Relaxed point defects in Ga4SnSb2Te (I-42m)

Each is one defect in a periodic cell, named by the atoms that it adds and removes. Nearby atoms may have rearranged, and its site needn't be the most stable one. Unless it was free, the lattice is the bulk crystal's, which may come from another functional.

One interstitial Ca atom (CaGa24Sb12Sn6Te6, charge +2), relaxed in r2SCAN+rVV10:
49
Lattice="3.0655 -9.1964 -6.1602 3.0655 9.1964 -6.1602 9.1964 -3.0655 6.1602" pbc="T T T"
Sb 6.166 -3.047 -9.232
Ga 4.611 -4.507 -7.694
Ga 7.743 -1.578 -7.706
Ga 4.584 1.56 -7.733
Sn 3.084 -3.061 -6.181
Sn 9.21 -3.052 -6.156
Te 6.152 0.006 -6.166
Sn 3.08 -9.177 -6.133
Te 6.131 -6.124 -6.141
Sn 3.185 3.068 -6.145
Sn 9.196 3.07 -6.146
Ga 4.545 -1.56 -4.651
Ga 4.561 -7.718 -4.576
Ga 7.721 -4.531 -4.626
Ga 13.886 -4.522 -4.562
Ga 10.721 -1.602 -4.621
Ga 7.695 1.612 -4.606
Ga 4.587 4.587 -4.565
Sb 6.051 -3.117 -3.156
Sb 9.224 0.011 -3.152
Sb 6.143 -9.19 -3.071
Sb 3.085 -6.136 -3.074
Sb 12.277 -3.056 -3.078
Sb 6.152 3.088 -3.071
Sb 9.114 -6.063 -2.987
Sb 3.172 -0.039 -2.989
Ga 7.473 -1.54 -1.681
Ga 10.983 1.557 -1.697
Ga 10.821 -4.64 -1.559
Ga 7.609 4.684 -1.559
Ga 10.779 -10.794 -1.52
Ga 7.585 -7.637 -1.507
Ga 4.644 -4.667 -1.532
Ga 1.494 -1.458 -1.502
Ga 4.681 1.555 -1.521
Te 9.214 -9.187 0.006
Te 3.083 -3.06 0.002
Te 9.205 -3.093 0.008
Sn 6.07 0.011 0.038
Ca 9.219 0.031 0
Te 9.218 3.137 0.009
Ga 10.846 -7.635 1.531
Ga 7.586 -4.647 1.57
Ga 4.636 -1.504 1.603
Ga 10.932 -1.539 1.705
Ga 7.493 1.583 1.708
Sb 9.32 -6.048 2.989
Sb 6.152 -3.058 3.094
Sb 9.214 0.024 3.166

One interstitial Ca atom (CaGa24Sb12Sn6Te6), relaxed in r2SCAN+rVV10:
49
Lattice="3.0655 -9.1964 -6.1602 3.0655 9.1964 -6.1602 9.1964 -3.0655 6.1602" pbc="T T T"
Sb 6.159 -3.065 -9.244
Sb 9.207 0.013 -9.211
Ga 4.572 -4.524 -7.725
Ga 7.736 -1.591 -7.707
Ga 4.574 1.567 -7.729
Te 6.097 -6.115 -6.162
Sn 9.215 -3.058 -6.153
Te 6.161 0.014 -6.163
Sn 3.114 -9.164 -6.125
Sn 3.151 3.05 -6.139
Sn 9.208 3.081 -6.126
Ga 4.543 -1.581 -4.678
Ga 4.581 -7.686 -4.553
Ga 7.704 -4.524 -4.622
Ga 13.904 -4.512 -4.575
Ga 10.712 -1.578 -4.619
Ga 7.707 1.633 -4.592
Ga 4.586 4.573 -4.59
Sb 6.025 -3.132 -3.173
Sb 3.094 -6.121 -3.054
Sb 12.272 -3.059 -3.091
Sb 9.227 0.03 -3.138
Sb 6.151 3.1 -3.063
Sb 9.079 -6.077 -3.026
Sb 3.201 -0.078 -2.997
Ga 7.453 -1.552 -1.67
Ga 10.983 1.566 -1.688
Ga 10.795 -4.653 -1.58
Ga 7.632 4.693 -1.562
Ga 10.804 -10.764 -1.481
Ga 7.593 -7.62 -1.488
Ga 4.664 -4.646 -1.506
Ga 1.543 -1.44 -1.482
Ga 4.672 1.566 -1.513
Sn 12.262 -6.136 -0.064
Te 9.222 -9.168 0.024
Te 9.177 -3.156 -0.027
Te 3.098 -3.057 0.027
Sn 6.021 -0.015 -0.003
Ca 9.191 -0.023 0.014
Te 9.255 3.133 -0.026
Ga 10.878 -7.603 1.549
Ga 7.619 -4.642 1.6
Ga 4.665 -1.476 1.635
Ga 10.919 -1.579 1.729
Ga 7.462 1.581 1.661
Sb 9.351 -6.035 3.011
Sb 6.185 -3.036 3.11
Sb 9.168 -0.001 3.122
